Relaxed structures from a DFT study of these cases:
- the reaction Ga(acac)* + Hacac(g) → Ga(acac)2* + H* (on O) at a top Ga atom (originally bonded to 3 O) on bare β-Ga2O3(010)
- a top Ga atom (originally bonded to 3 O) carrying 1 acac (the surface has 1 H on its O atoms) on bare β-Ga2O3(010)
- a top Ga atom (originally bonded to 3 O) carrying 2 acac (the surface has 2 H on its O atoms) on bare β-Ga2O3(010)

They can include metastable forms and reference structures, such as a clean host or a free molecule. Learned potentials proposed many of the starting structures, and made any amorphous part.

A slab (C10Ga48H16O76), relaxed in r2SCAN+rVV10 with the first 40 atoms held:
150
Lattice="11.595 0 0 -2.9132 11.8541 0 0 0 27.5" pbc="T T F"
O 1.456 0.069 6.014
O 7.253 0.069 6.014
O 1.499 3.641 6.036
O 7.296 3.641 6.036
O 4.134 3.983 6
O 9.931 3.983 6
O -1.263 7.878 6
O 4.535 7.878 6
O 1.372 8.219 6.035
O 7.17 8.219 6.035
O 1.416 11.791 6.014
O 7.213 11.791 6.014
Ga 1.415 1.8 6.404
Ga 7.213 1.8 6.404
Ga -0.049 4.481 6.366
Ga 5.748 4.481 6.366
Ga 2.92 7.38 6.366
Ga 8.718 7.38 6.366
Ga 1.456 10.06 6.404
Ga 7.253 10.06 6.404
Ga 4.34 0.983 7.488
Ga 10.137 0.983 7.488
Ga 3.006 4.064 7.471
Ga 8.803 4.064 7.471
Ga -0.135 7.796 7.471
Ga 5.663 7.796 7.471
Ga -1.469 10.877 7.488
Ga 4.329 10.877 7.488
O 0.099 5.854 7.574
O 5.896 5.854 7.574
O 2.772 6.006 7.574
O 8.57 6.006 7.574
O 0.068 2.008 7.723
O 5.866 2.008 7.723
O 2.818 2.07 7.684
O 8.616 2.07 7.684
O 0.053 9.79 7.684
O 5.85 9.79 7.684
O 2.803 9.852 7.722
O 8.6 9.852 7.722
O 4.177 4.078 9.037
O 9.982 4.081 9.047
O 4.469 7.78 9.037
O 4.292 0.021 9.124
O 10.103 0.017 9.098
O 1.537 3.873 9.109
O 7.351 3.867 9.106
O -1.323 7.801 9.053
O 1.306 8.009 9.135
O 7.097 7.985 9.114
O -1.42 11.842 9.098
Ga 0 4.927 9.194
Ga 5.803 4.9 9.169
Ga 2.847 6.951 9.178
Ga 8.653 6.95 9.181
Ga 1.578 9.984 9.242
Ga 7.324 9.974 9.242
O 4.377 11.805 9.165
Ga 1.33 1.891 9.258
Ga 7.135 1.861 9.26
Ga 2.96 4.009 10.496
Ga 8.776 4.009 10.511
Ga -0.141 7.847 10.529
Ga 5.657 7.827 10.5
Ga 10.112 1.037 10.622
O 2.771 2.066 10.634
O 8.578 2.071 10.627
Ga -1.467 10.857 10.62
Ga 4.303 1.022 10.674
O 5.939 1.845 10.745
O 0.006 5.949 10.703
O 2.742 5.913 10.656
O 5.853 5.915 10.679
O 8.628 5.932 10.686
O 0.104 9.805 10.702
O 5.885 9.786 10.674
O 8.53 9.963 10.728
O 0.149 1.853 10.755
O 2.759 9.988 10.753
Ga 4.371 10.895 10.794
O 4.166 4.042 11.991
O 10.012 3.999 12.049
O 4.386 7.759 12.007
O 1.434 3.869 12.115
O 7.284 3.869 12.067
O -1.399 7.924 12.085
O 1.366 7.976 12.133
O 7.156 7.958 12.098
O 9.984 0.031 12.174
Ga 5.744 4.871 12.215
Ga 1.572 9.979 12.242
O 4.251 0.03 12.278
Ga -0.042 4.964 12.297
Ga 2.835 6.815 12.274
Ga 8.678 6.9 12.267
Ga 7.332 9.982 12.3
O -1.368 11.782 12.251
Ga 1.175 1.876 12.422
Ga 6.938 1.886 12.42
O 4.363 11.826 12.445
Ga 8.701 4.058 13.335
Ga 5.681 7.821 13.285
Ga 2.881 4.07 13.351
Ga -0.049 7.717 13.379
Ga -1.456 10.402 13.444
Ga 9.96 1.159 13.637
O 5.626 2.338 13.624
O 5.809 9.597 13.568
Ga 4.241 1.221 13.713
O 2.7 2.275 13.688
O 2.831 9.815 13.697
O -0.046 1.915 13.806
O 8.496 2.283 13.759
O 2.912 5.813 13.789
O 8.435 5.813 13.764
O -0.1 5.992 13.799
O 5.943 6.026 13.763
O 0.089 9.533 13.808
O 8.515 9.867 13.768
H 6.972 5.938 13.935
Ga 4.466 10.793 14.075
H 2.32 9.775 14.515
O 6.372 11.742 14.967
O 6.343 0.242 15.106
O 3.616 0.241 15.235
H 0.155 0.439 15.405
O 4.394 9.779 15.83
C 7.086 11.109 15.848
H 8.195 1.844 16.134
C 6.316 0.879 16.201
C 8.422 11.669 16.201
C 3.845 0.779 16.39
H -2.488 10.865 16.463
C 5.36 9.429 16.568
C 6.632 10.023 16.587
H 1.906 1.549 16.717
C 5.096 1.177 16.837
C 7.577 1.325 16.867
H 4.894 7.386 16.885
H 11.218 0.455 17.084
H 8.135 0.455 17.222
C 2.651 0.967 17.265
H 7.346 9.609 17.285
C 5.081 8.277 17.491
H -0.704 11.847 17.481
H 7.365 1.977 17.712
H 5.144 1.688 17.788
H 4.163 8.474 18.047
H 2.898 1.461 18.203
H 5.899 8.077 18.18

A slab (C10Ga48H16O76), relaxed in r2SCAN+rVV10 with the first 40 atoms held:
150
Lattice="11.595 0 0 -2.9132 11.8541 0 0 0 27.5" pbc="T T F"
O 1.456 0.069 6.014
O 7.253 0.069 6.014
O 1.499 3.641 6.036
O 7.296 3.641 6.036
O 4.134 3.983 6
O 9.931 3.983 6
O -1.263 7.878 6
O 4.535 7.878 6
O 1.372 8.219 6.035
O 7.17 8.219 6.035
O 1.416 11.791 6.014
O 7.213 11.791 6.014
Ga 1.415 1.8 6.404
Ga 7.213 1.8 6.404
Ga -0.049 4.481 6.366
Ga 5.748 4.481 6.366
Ga 2.92 7.38 6.366
Ga 8.718 7.38 6.366
Ga 1.456 10.06 6.404
Ga 7.253 10.06 6.404
Ga 4.34 0.983 7.488
Ga 10.137 0.983 7.488
Ga 3.006 4.064 7.471
Ga 8.803 4.064 7.471
Ga -0.135 7.796 7.471
Ga 5.663 7.796 7.471
Ga -1.469 10.877 7.488
Ga 4.329 10.877 7.488
O 0.099 5.854 7.574
O 5.896 5.854 7.574
O 2.772 6.006 7.574
O 8.57 6.006 7.574
O 0.068 2.008 7.723
O 5.866 2.008 7.723
O 2.818 2.07 7.684
O 8.616 2.07 7.684
O 0.053 9.79 7.684
O 5.85 9.79 7.684
O 2.803 9.852 7.722
O 8.6 9.852 7.722
O 4.177 4.078 9.037
O 9.983 4.082 9.047
O 4.469 7.78 9.038
O 4.292 0.02 9.122
O 10.103 0.016 9.098
O 1.537 3.873 9.11
O 7.351 3.868 9.105
O -1.324 7.801 9.053
O 1.306 8.008 9.135
O 7.096 7.985 9.115
O -1.42 11.842 9.099
Ga 0 4.928 9.194
Ga 5.803 4.9 9.169
Ga 2.847 6.95 9.178
Ga 8.652 6.95 9.18
Ga 1.578 9.984 9.243
Ga 7.325 9.973 9.244
O 4.378 11.805 9.165
Ga 1.33 1.891 9.258
Ga 7.136 1.861 9.26
Ga 2.96 4.009 10.496
Ga 8.776 4.009 10.51
Ga -0.142 7.848 10.529
Ga 5.655 7.827 10.502
Ga 10.112 1.036 10.62
O 2.771 2.068 10.633
O 8.58 2.072 10.624
Ga -1.467 10.857 10.621
Ga 4.304 1.024 10.67
O 5.94 1.846 10.745
O 2.743 5.913 10.657
O 5.85 5.916 10.68
O 8.627 5.931 10.685
O 0.009 5.951 10.703
O 0.103 9.804 10.702
O 5.885 9.784 10.676
O 8.531 9.961 10.73
O 0.149 1.853 10.756
O 2.759 9.988 10.755
Ga 4.371 10.894 10.794
O 4.165 4.038 11.993
O 10.014 4.001 12.046
O 4.386 7.761 12.011
O 1.432 3.867 12.117
O 7.282 3.869 12.066
O -1.399 7.921 12.085
O 1.37 7.979 12.138
O 7.157 7.956 12.102
O 9.985 0.028 12.172
Ga 5.743 4.87 12.214
Ga 1.571 9.983 12.244
O 4.245 0.033 12.27
Ga -0.041 4.966 12.297
Ga 2.836 6.815 12.276
Ga 8.678 6.898 12.267
Ga 7.334 9.98 12.304
O -1.371 11.783 12.253
Ga 1.171 1.877 12.424
Ga 6.939 1.885 12.421
O 4.365 11.826 12.445
Ga 8.702 4.055 13.332
Ga 5.682 7.82 13.289
Ga 2.879 4.068 13.353
Ga -0.048 7.718 13.38
Ga -1.457 10.405 13.448
Ga 9.959 1.155 13.633
O 5.624 2.329 13.627
O 5.812 9.595 13.576
Ga 4.232 1.219 13.707
O 2.694 2.274 13.696
O 8.495 2.278 13.745
O 2.822 9.851 13.704
O -0.048 1.912 13.809
O 2.913 5.812 13.79
O 8.436 5.809 13.765
O -0.098 5.993 13.799
O 5.943 6.022 13.762
O 0.088 9.534 13.806
O 8.515 9.871 13.776
H 6.973 5.934 13.933
Ga 4.474 10.8 14.077
H 2.309 9.816 14.522
O 6.37 11.739 14.962
O 6.423 0.284 15.142
O 3.67 0.212 15.227
H 0.135 0.443 15.434
O 4.367 9.781 15.818
C 7.054 11.136 15.888
C 6.344 1.008 16.169
H 8.449 1.45 16.245
C 8.396 11.685 16.236
C 3.88 0.765 16.383
H -2.523 10.873 16.498
C 5.3 9.49 16.619
H 1.923 1.492 16.705
H 7.369 2.775 16.689
C 6.569 10.09 16.659
C 5.109 1.222 16.821
C 7.535 1.697 16.765
H 4.807 7.469 17.036
H 11.206 0.474 17.117
C 2.675 0.916 17.25
H 7.256 9.709 17.402
H -0.662 11.783 17.443
C 4.986 8.392 17.595
H 7.616 1.457 17.827
H 5.133 1.771 17.753
H 4.055 8.627 18.114
H 2.904 1.399 18.197
H 5.781 8.226 18.318

A slab (C10Ga48H16O76), relaxed in r2SCAN+rVV10 with the first 40 atoms held:
150
Lattice="11.595 0 0 -2.9132 11.8541 0 0 0 27.5" pbc="T T F"
O 1.456 0.069 6.014
O 7.253 0.069 6.014
O 1.499 3.641 6.036
O 7.296 3.641 6.036
O 4.134 3.983 6
O 9.931 3.983 6
O -1.263 7.878 6
O 4.535 7.878 6
O 1.372 8.219 6.035
O 7.17 8.219 6.035
O 1.416 11.791 6.014
O 7.213 11.791 6.014
Ga 1.415 1.8 6.404
Ga 7.213 1.8 6.404
Ga -0.049 4.481 6.366
Ga 5.748 4.481 6.366
Ga 2.92 7.38 6.366
Ga 8.718 7.38 6.366
Ga 1.456 10.06 6.404
Ga 7.253 10.06 6.404
Ga 4.34 0.983 7.488
Ga 10.137 0.983 7.488
Ga 3.006 4.064 7.471
Ga 8.803 4.064 7.471
Ga -0.135 7.796 7.471
Ga 5.663 7.796 7.471
Ga -1.469 10.877 7.488
Ga 4.329 10.877 7.488
O 0.099 5.854 7.574
O 5.896 5.854 7.574
O 2.772 6.006 7.574
O 8.57 6.006 7.574
O 0.068 2.008 7.723
O 5.866 2.008 7.723
O 2.818 2.07 7.684
O 8.616 2.07 7.684
O 0.053 9.79 7.684
O 5.85 9.79 7.684
O 2.803 9.852 7.722
O 8.6 9.852 7.722
O 4.186 4.078 9.031
O 9.982 4.081 9.05
O -1.332 7.795 9.049
O 4.466 7.786 9.034
O 4.291 0.021 9.122
O 10.102 0.017 9.099
O 1.541 3.874 9.115
O 7.35 3.868 9.106
O 1.299 8.007 9.137
O 7.094 7.985 9.114
O -1.415 11.841 9.102
Ga 0.002 4.921 9.183
Ga 5.807 4.911 9.184
Ga 8.64 6.946 9.182
Ga 2.85 6.953 9.176
Ga 1.575 9.985 9.233
Ga 7.324 9.971 9.246
O 4.372 11.805 9.164
Ga 1.332 1.892 9.262
Ga 7.13 1.86 9.259
Ga 2.992 4.012 10.494
Ga 8.76 4.003 10.507
Ga 5.642 7.827 10.514
Ga -0.153 7.853 10.513
Ga 10.104 1.034 10.625
O 2.779 2.077 10.63
O 8.565 2.067 10.629
O 2.727 5.912 10.65
Ga -1.475 10.859 10.627
Ga 4.303 1.029 10.667
O 5.935 1.854 10.745
O 0.001 5.948 10.704
O 5.845 5.923 10.686
O 8.634 5.925 10.69
O 0.102 9.805 10.71
O 5.889 9.787 10.668
O 2.759 9.985 10.739
O 8.529 9.962 10.735
O 0.148 1.84 10.758
Ga 4.375 10.891 10.791
O 10.01 3.934 12.034
O 4.164 4.083 12.011
O 4.368 7.809 11.999
O 1.416 3.843 12.117
O 7.27 3.904 12.089
O -1.403 7.913 12.071
O 1.358 7.968 12.144
O 7.152 7.953 12.094
O 9.98 0.024 12.176
Ga -0.056 4.896 12.222
Ga 1.585 9.996 12.219
O 4.239 0.032 12.266
Ga 5.741 4.961 12.306
Ga 2.864 6.819 12.266
Ga 8.643 6.901 12.265
Ga 7.308 9.964 12.308
O -1.369 11.791 12.259
Ga 1.156 1.868 12.437
Ga 6.919 1.887 12.423
O 4.352 11.818 12.441
Ga 8.668 4.043 13.327
Ga 2.875 4.074 13.348
Ga -0.051 7.789 13.337
Ga 5.682 7.753 13.324
Ga -1.478 10.439 13.473
Ga 9.937 1.145 13.64
O 5.614 2.313 13.635
O 5.8 9.562 13.55
Ga 4.221 1.213 13.71
O 2.686 2.278 13.691
O 2.804 9.815 13.691
O -0.068 1.906 13.82
O 8.474 2.27 13.758
O 2.655 5.813 13.764
O 8.868 5.808 13.772
O -0.265 6.004 13.793
O 5.82 6.029 13.785
O 0.065 9.556 13.844
O 8.508 9.861 13.774
H -1.327 5.916 13.931
Ga 4.466 10.76 14.06
H 2.281 9.829 14.503
O 6.351 11.722 14.963
O 6.328 0.198 15.111
O 3.593 0.222 15.221
H 0.131 0.426 15.416
O 4.39 9.727 15.804
C 7.065 11.086 15.845
H 8.162 1.826 16.137
C 6.297 0.841 16.199
C 8.39 11.663 16.213
C 3.821 0.765 16.375
C 5.366 9.361 16.52
H -2.517 10.87 16.499
C 6.624 9.983 16.561
H 1.884 1.551 16.674
H 5.138 7.268 16.715
C 5.073 1.147 16.829
C 7.555 1.292 16.869
H 11.165 0.463 17.082
H 8.123 0.424 17.21
C 2.623 0.978 17.239
H 7.345 9.562 17.249
C 5.129 8.147 17.37
H 2.175 0.01 17.473
H 7.338 1.933 17.721
H 5.12 1.665 17.776
H 4.137 8.199 17.817
H 5.888 8.014 18.138
H 2.868 1.489 18.167

A slab (C10Ga48H16O76), relaxed in r2SCAN+rVV10 with the first 40 atoms held:
150
Lattice="11.595 0 0 -2.9132 11.8541 0 0 0 27.5" pbc="T T F"
O 1.456 0.069 6.014
O 7.253 0.069 6.014
O 1.499 3.641 6.036
O 7.296 3.641 6.036
O 4.134 3.983 6
O 9.931 3.983 6
O -1.263 7.878 6
O 4.535 7.878 6
O 1.372 8.219 6.035
O 7.17 8.219 6.035
O 1.416 11.791 6.014
O 7.213 11.791 6.014
Ga 1.415 1.8 6.404
Ga 7.213 1.8 6.404
Ga -0.049 4.481 6.366
Ga 5.748 4.481 6.366
Ga 2.92 7.38 6.366
Ga 8.718 7.38 6.366
Ga 1.456 10.06 6.404
Ga 7.253 10.06 6.404
Ga 4.34 0.983 7.488
Ga 10.137 0.983 7.488
Ga 3.006 4.064 7.471
Ga 8.803 4.064 7.471
Ga -0.135 7.796 7.471
Ga 5.663 7.796 7.471
Ga -1.469 10.877 7.488
Ga 4.329 10.877 7.488
O 0.099 5.854 7.574
O 5.896 5.854 7.574
O 2.772 6.006 7.574
O 8.57 6.006 7.574
O 0.068 2.008 7.723
O 5.866 2.008 7.723
O 2.818 2.07 7.684
O 8.616 2.07 7.684
O 0.053 9.79 7.684
O 5.85 9.79 7.684
O 2.803 9.852 7.722
O 8.6 9.852 7.722
O 4.188 4.058 9.03
O 4.472 7.792 9.033
O 4.281 0.026 9.125
O 10.109 0.02 9.095
O 1.549 3.866 9.121
O 7.353 3.863 9.113
O 9.986 4.07 9.05
O -1.324 7.799 9.054
O 1.309 8.011 9.134
O 7.095 7.986 9.109
O -1.414 11.849 9.088
Ga 1.328 1.896 9.224
Ga 0.001 4.921 9.19
Ga 5.809 4.905 9.184
Ga 8.648 6.946 9.191
Ga 2.855 6.958 9.179
Ga 1.577 9.984 9.24
Ga 7.315 9.969 9.237
O 4.375 11.811 9.162
Ga 7.134 1.865 9.262
Ga 2.997 4.028 10.493
Ga 8.778 4.008 10.528
Ga -0.143 7.846 10.533
Ga 5.653 7.827 10.516
Ga 10.112 1.047 10.609
O 8.574 2.065 10.63
Ga -1.477 10.839 10.591
Ga 4.316 0.99 10.694
O 0.16 1.843 10.733
O 2.76 2.041 10.681
O 0.003 5.944 10.697
O 2.744 5.914 10.653
O 5.84 5.918 10.684
O 8.642 5.927 10.697
O 0.101 9.81 10.69
O 5.891 9.815 10.669
O 8.522 9.963 10.719
O 5.935 1.828 10.753
O 2.746 10.034 10.759
Ga 4.372 10.912 10.8
O 4.194 4.023 11.981
O 4.364 7.842 11.975
O 1.424 3.838 12.12
O 7.266 3.869 12.089
O 10.026 3.924 12.057
O -1.4 7.951 12.09
O 1.362 7.975 12.109
O 7.141 7.96 12.064
O 10.038 0.05 12.178
Ga 1.365 1.849 12.236
Ga 1.556 9.962 12.243
O -1.374 11.753 12.234
O 4.234 0.024 12.309
Ga -0.058 4.95 12.273
Ga 5.75 4.96 12.306
Ga 2.865 6.837 12.27
Ga 8.657 6.904 12.297
Ga 7.295 9.95 12.286
Ga 6.901 1.924 12.434
O 4.395 11.853 12.464
Ga 2.91 4.086 13.324
Ga 8.677 4.129 13.344
Ga 5.677 7.75 13.305
Ga -0.04 7.676 13.37
Ga -1.47 10.306 13.373
O 5.793 9.568 13.546
Ga 9.827 1.11 13.627
O -0.032 1.798 13.727
O 2.677 2.272 13.695
O 5.613 2.309 13.675
O 2.807 9.806 13.701
Ga 4.23 1.199 13.759
O 8.511 2.337 13.822
O 2.815 5.815 13.767
O 8.652 5.856 13.775
O -0.037 5.954 13.788
O 5.75 6.031 13.776
O 0.089 9.504 13.807
O 8.487 9.877 13.751
Ga 4.45 10.745 14.057
H 0.202 2.436 14.408
H 2.294 9.775 14.518
O 6.387 11.717 14.988
O 6.36 0.204 15.124
O 3.6 0.239 15.282
H 0.261 0.207 15.354
O 4.409 9.73 15.818
C 7.113 11.038 15.833
C 6.341 0.806 16.237
H 8.198 1.805 16.178
C 8.447 11.591 16.202
C 3.872 0.686 16.465
C 5.397 9.316 16.485
C 6.668 9.924 16.521
H 5.194 7.217 16.58
H -2.51 10.812 16.61
C 5.129 1.066 16.905
C 7.604 1.248 16.904
H 1.93 1.387 16.947
H 11.217 0.503 16.973
H 8.182 0.377 17.22
H 7.397 9.461 17.171
C 5.175 8.063 17.278
C 2.71 0.774 17.401
H -0.618 11.629 17.545
H 4.182 8.081 17.727
H 7.391 1.868 17.771
H 5.193 1.519 17.884
H 5.937 7.9 18.037
H 2.989 1.186 18.368

A slab (C10Ga48H16O76), relaxed in r2SCAN+rVV10 with the first 40 atoms held:
150
Lattice="11.595 0 0 -2.9132 11.8541 0 0 0 27.5" pbc="T T F"
O 1.456 0.069 6.014
O 7.253 0.069 6.014
O 1.499 3.641 6.036
O 7.296 3.641 6.036
O 4.134 3.983 6
O 9.931 3.983 6
O -1.263 7.878 6
O 4.535 7.878 6
O 1.372 8.219 6.035
O 7.17 8.219 6.035
O 1.416 11.791 6.014
O 7.213 11.791 6.014
Ga 1.415 1.8 6.404
Ga 7.213 1.8 6.404
Ga -0.049 4.481 6.366
Ga 5.748 4.481 6.366
Ga 2.92 7.38 6.366
Ga 8.718 7.38 6.366
Ga 1.456 10.06 6.404
Ga 7.253 10.06 6.404
Ga 4.34 0.983 7.488
Ga 10.137 0.983 7.488
Ga 3.006 4.064 7.471
Ga 8.803 4.064 7.471
Ga -0.135 7.796 7.471
Ga 5.663 7.796 7.471
Ga -1.469 10.877 7.488
Ga 4.329 10.877 7.488
O 0.099 5.854 7.574
O 5.896 5.854 7.574
O 2.772 6.006 7.574
O 8.57 6.006 7.574
O 0.068 2.008 7.723
O 5.866 2.008 7.723
O 2.818 2.07 7.684
O 8.616 2.07 7.684
O 0.053 9.79 7.684
O 5.85 9.79 7.684
O 2.803 9.852 7.722
O 8.6 9.852 7.722
O 4.189 4.082 9.049
O 10.003 4.079 9.021
O -1.364 7.79 9.019
O 4.283 0.021 9.122
O 10.097 0.011 9.1
O 1.575 3.884 9.11
O 7.344 3.866 9.129
O 4.475 7.807 9.067
O 1.284 7.988 9.123
O 7.091 7.99 9.127
O -1.416 11.845 9.098
O 4.356 11.806 9.142
Ga 1.341 1.9 9.239
Ga 0.024 4.911 9.184
Ga 5.808 4.922 9.196
Ga 8.617 6.927 9.189
Ga 2.857 6.956 9.189
Ga 1.542 9.971 9.193
Ga 7.323 9.967 9.231
Ga 7.124 1.869 9.291
Ga 3.002 4.043 10.533
Ga 8.825 3.983 10.492
Ga -0.209 7.804 10.479
Ga 10.106 1.038 10.622
O 8.59 2.078 10.59
Ga 5.659 7.844 10.571
O 0.05 9.777 10.631
Ga -1.491 10.888 10.646
Ga 4.3 1.018 10.673
O 0.135 1.882 10.709
O 2.773 2.074 10.657
O 0.048 5.94 10.687
O 5.86 5.949 10.697
O 8.624 5.889 10.682
O 2.842 5.966 10.706
O 5.905 9.802 10.685
O 2.699 9.968 10.727
O 8.531 9.979 10.719
Ga 4.333 10.809 10.696
O 5.944 1.796 10.812
O 10.046 3.941 12.018
O 4.245 4.001 12.024
O -1.357 7.873 12.04
O 1.479 3.916 12.069
O 4.494 7.947 12.139
O 7.254 7.992 12.126
Ga 1.339 9.952 12.08
O 1.551 0.007 12.206
O 9.977 0.048 12.207
O 7.194 3.795 12.186
O 1.483 8.034 12.2
Ga 1.228 1.953 12.318
Ga -0.039 4.974 12.302
Ga 5.768 4.996 12.308
Ga 8.713 6.843 12.286
Ga 2.986 6.907 12.32
Ga 7.397 9.988 12.265
O 1.317 11.824 12.26
O 4.323 11.784 12.304
Ga 6.861 1.868 12.543
H 4.889 11.338 12.955
Ga 8.698 4.041 13.313
Ga 2.923 4.156 13.342
Ga -0.016 7.736 13.349
Ga 5.873 7.797 13.464
Ga 10.077 1.22 13.63
Ga 4.059 1.111 13.743
O 8.534 2.231 13.738
O 2.727 2.375 13.703
O 8.703 5.775 13.747
O 0.143 9.579 13.667
Ga -1.248 10.816 13.732
O 0.076 1.966 13.761
O 2.87 5.872 13.798
O -0.006 6.015 13.789
O 5.8 6.031 13.779
O 6.099 9.648 13.773
O 8.658 10.131 13.795
O 5.677 1.802 13.946
O 2.713 0.1 14.864
H 2.17 0.879 15.076
Ga 7.337 9.928 15.189
O 9.917 0.144 15.298
O 7.303 7.967 15.379
H 6.984 5.514 15.578
H -0.575 2.415 15.911
H 9.298 2.774 16.037
C 8.057 7.255 16.127
C 9.772 0.765 16.448
C 7.631 5.853 16.386
C 10.119 2.213 16.496
H 8.496 5.203 16.517
O 8.803 10.117 16.461
O 5.987 9.851 16.643
C 9.193 7.78 16.767
C -2.085 9.133 16.892
H -0.184 10.059 16.887
H 7.062 5.851 17.323
H 9.839 7.074 17.27
H 10.236 2.552 17.523
C 9.27 0.138 17.567
C -0.831 9.542 17.602
C 5.851 10.677 17.586
H -0.298 8.696 18.029
H -1.076 10.265 18.383
H 9.159 0.738 18.459
H 4.222 9.63 18.454
C 5.095 10.191 18.786
H 5.733 9.496 19.338
H 4.795 10.999 19.449

A slab (C10Ga48H16O76), relaxed in r2SCAN+rVV10 with the first 40 atoms held:
150
Lattice="11.595 0 0 -2.9132 11.8541 0 0 0 27.5" pbc="T T F"
O 1.456 0.069 6.014
O 7.253 0.069 6.014
O 1.499 3.641 6.036
O 7.296 3.641 6.036
O 4.134 3.983 6
O 9.931 3.983 6
O -1.263 7.878 6
O 4.535 7.878 6
O 1.372 8.219 6.035
O 7.17 8.219 6.035
O 1.416 11.791 6.014
O 7.213 11.791 6.014
Ga 1.415 1.8 6.404
Ga 7.213 1.8 6.404
Ga -0.049 4.481 6.366
Ga 5.748 4.481 6.366
Ga 2.92 7.38 6.366
Ga 8.718 7.38 6.366
Ga 1.456 10.06 6.404
Ga 7.253 10.06 6.404
Ga 4.34 0.983 7.488
Ga 10.137 0.983 7.488
Ga 3.006 4.064 7.471
Ga 8.803 4.064 7.471
Ga -0.135 7.796 7.471
Ga 5.663 7.796 7.471
Ga -1.469 10.877 7.488
Ga 4.329 10.877 7.488
O 0.099 5.854 7.574
O 5.896 5.854 7.574
O 2.772 6.006 7.574
O 8.57 6.006 7.574
O 0.068 2.008 7.723
O 5.866 2.008 7.723
O 2.818 2.07 7.684
O 8.616 2.07 7.684
O 0.053 9.79 7.684
O 5.85 9.79 7.684
O 2.803 9.852 7.722
O 8.6 9.852 7.722
O 4.189 4.082 9.049
O 10.003 4.079 9.021
O -1.364 7.79 9.019
O 4.284 0.021 9.122
O 10.097 0.011 9.1
O 1.575 3.885 9.11
O 7.345 3.866 9.129
O 4.475 7.807 9.067
O 1.284 7.988 9.123
O 7.091 7.991 9.128
O -1.416 11.845 9.098
O 4.356 11.806 9.142
Ga 1.342 1.9 9.239
Ga 0.024 4.911 9.184
Ga 5.808 4.922 9.196
Ga 8.618 6.926 9.189
Ga 2.857 6.956 9.189
Ga 1.542 9.972 9.193
Ga 7.323 9.967 9.231
Ga 7.124 1.869 9.291
Ga 3.003 4.043 10.532
Ga 8.825 3.983 10.492
Ga -0.208 7.804 10.478
Ga 10.107 1.038 10.622
O 8.59 2.078 10.591
Ga 5.66 7.844 10.571
O 0.05 9.777 10.63
Ga -1.49 10.888 10.645
Ga 4.3 1.019 10.673
O 0.135 1.882 10.709
O 2.773 2.074 10.657
O 0.048 5.94 10.687
O 5.86 5.949 10.697
O 8.624 5.889 10.682
O 2.842 5.966 10.705
O 5.905 9.802 10.685
O 2.699 9.968 10.727
O 8.531 9.979 10.72
Ga 4.333 10.809 10.696
O 5.944 1.796 10.813
O 10.046 3.942 12.02
O 4.245 4.001 12.024
O -1.357 7.875 12.039
O 1.479 3.916 12.069
O 4.494 7.947 12.138
O 7.254 7.992 12.126
Ga 1.339 9.952 12.08
O 1.551 0.006 12.206
O 9.977 0.048 12.208
O 7.195 3.795 12.187
O 1.484 8.033 12.198
Ga 1.229 1.953 12.318
Ga -0.038 4.974 12.303
Ga 5.768 4.996 12.307
Ga 8.713 6.843 12.286
Ga 2.986 6.907 12.319
Ga 7.398 9.988 12.265
O 1.318 11.824 12.26
O 4.324 11.784 12.304
Ga 6.862 1.867 12.543
H 4.892 11.338 12.954
Ga 8.698 4.042 13.313
Ga 2.924 4.156 13.341
Ga -0.015 7.736 13.346
Ga 5.873 7.797 13.464
Ga 10.078 1.221 13.631
Ga 4.06 1.111 13.743
O 8.534 2.232 13.739
O 2.728 2.375 13.702
O 8.701 5.777 13.748
O 0.144 9.579 13.666
Ga -1.247 10.815 13.732
O 0.076 1.967 13.761
O 2.868 5.871 13.797
O -0.01 6.016 13.79
O 5.797 6.031 13.778
O 6.1 9.649 13.772
O 8.659 10.129 13.796
O 5.678 1.802 13.947
O 2.712 0.101 14.864
H 2.169 0.88 15.073
Ga 7.337 9.927 15.189
O 9.919 0.143 15.299
O 7.301 7.965 15.378
H 6.973 5.513 15.577
H -0.57 2.414 15.917
H 9.301 2.769 16.037
C 8.051 7.252 16.129
C 7.625 5.847 16.382
C 9.776 0.762 16.451
C 10.122 2.21 16.499
H 8.492 5.198 16.501
O 8.8 10.113 16.465
O 5.987 9.85 16.641
C 9.182 7.777 16.777
C -2.095 9.129 16.903
H -0.196 10.061 16.925
H 7.065 5.839 17.324
H 9.825 7.071 17.283
H 10.235 2.55 17.526
C 9.275 0.134 17.57
C -0.85 9.537 17.628
C 5.853 10.674 17.586
H -0.318 8.691 18.056
H 4.124 9.798 18.438
H -1.107 10.252 18.412
H 9.168 0.731 18.463
C 5.084 10.191 18.777
H 5.624 9.357 19.231
H 4.924 10.969 19.52
